Crystal record: Mn4GaGe3 (R3)

The starting structure is a guess, made by putting other elements into another crystal's structure, and relaxing or resizing it with learned potentials.

Method
We optimised the atoms and lattice with plane-wave PBEsol in GPAW, keeping the symmetry. We then ran r2SCAN (VASP) and BEEF-vdW (VASP) on the result. For comparison we relaxed it with the machine-learned potential MACE-MPA-0.

Computing times, on virtual CPUs of a shared Intel Xeon server
Method | k-points | One run
PBEsol (GPAW) | 8×8×8 | 2.3 min on 8 CPUs
BEEF-vdW (VASP) | 8×8×8 | not given
r2SCAN (VASP) | 8×8×8 | not given
MACE-MPA-0 | n/a | under 1 s on 1 CPU
PBEsol+DMFT (w2dynamics) | 8×8×8 | not given
One run is the wall time to compute the 8-atom cell from scratch, at fixed geometry with those k-points, plus any analysis of its bands, orbitals and charges, which differs between methods. DMFT's k-points and times are for primitive cells, which can have fewer atoms, and one run covers its bands and all the iterations of its loop.

The formation energy's elemental references include antiferromagnetic fcc Mn. BEEF-vdW is a GGA with nonlocal correlation for dispersion forces, fitted with surface chemistry in mind. The density of states is a broadened average over interpolated bands, and can be 20% or more from the value at the Fermi level itself. The spins were started parallel, and another order may lie lower.

Structure
The crystal is trigonal (R3). Its primitive cell in fractional coordinates:
a, b, c = 4.677, 4.677, 4.677 Å; α, β, γ = 89.17°, 89.17°, 89.17°
Mn 0.9963 0.9963 0.9963
Mn 0.4846 0.7103 0.2197
Mn 0.2197 0.4846 0.7103
Mn 0.7103 0.2197 0.4846
Ga 0.7 0.7 0.7
Ge 0.0059 0.5137 0.194
Ge 0.194 0.0059 0.5137
Ge 0.5137 0.194 0.0059

Stability
At 0 K, MACE-MPA-0 finds no imaginary vibration in a supercell of 64 atoms.

Properties
Formation energy (eV/atom): PBEsol gives −0.161, MACE-MPA-0 gives −0.146
Spin moment per atom (μB): PBEsol gives 0.81, r2SCAN gives 1.17, BEEF-vdW gives 0.92
Volume per atom (Å³): PBEsol gives 12.78, MACE-MPA-0 gives 13.67
Bulk modulus (GPa): MACE-MPA-0 gives 111
Density of states at E_F (states/eV per atom): PBEsol gives 0.82, r2SCAN gives 0.39, BEEF-vdW gives 0.78

It has no band gap in PBEsol, and the states at the Fermi level are mainly Mn d. Dynamical mean-field theory (PBEsol+DMFT in w2dynamics; U = 6 eV and J = 0.76 eV on Mn d) describes the paramagnet at 600 K. Such results depend on U and J. The paramagnet is a metal whose quasiparticles are damped, so its mass enhancement is rough. It has a mass enhancement of 3.1 and unscreened d moments of up to 1.4 μB.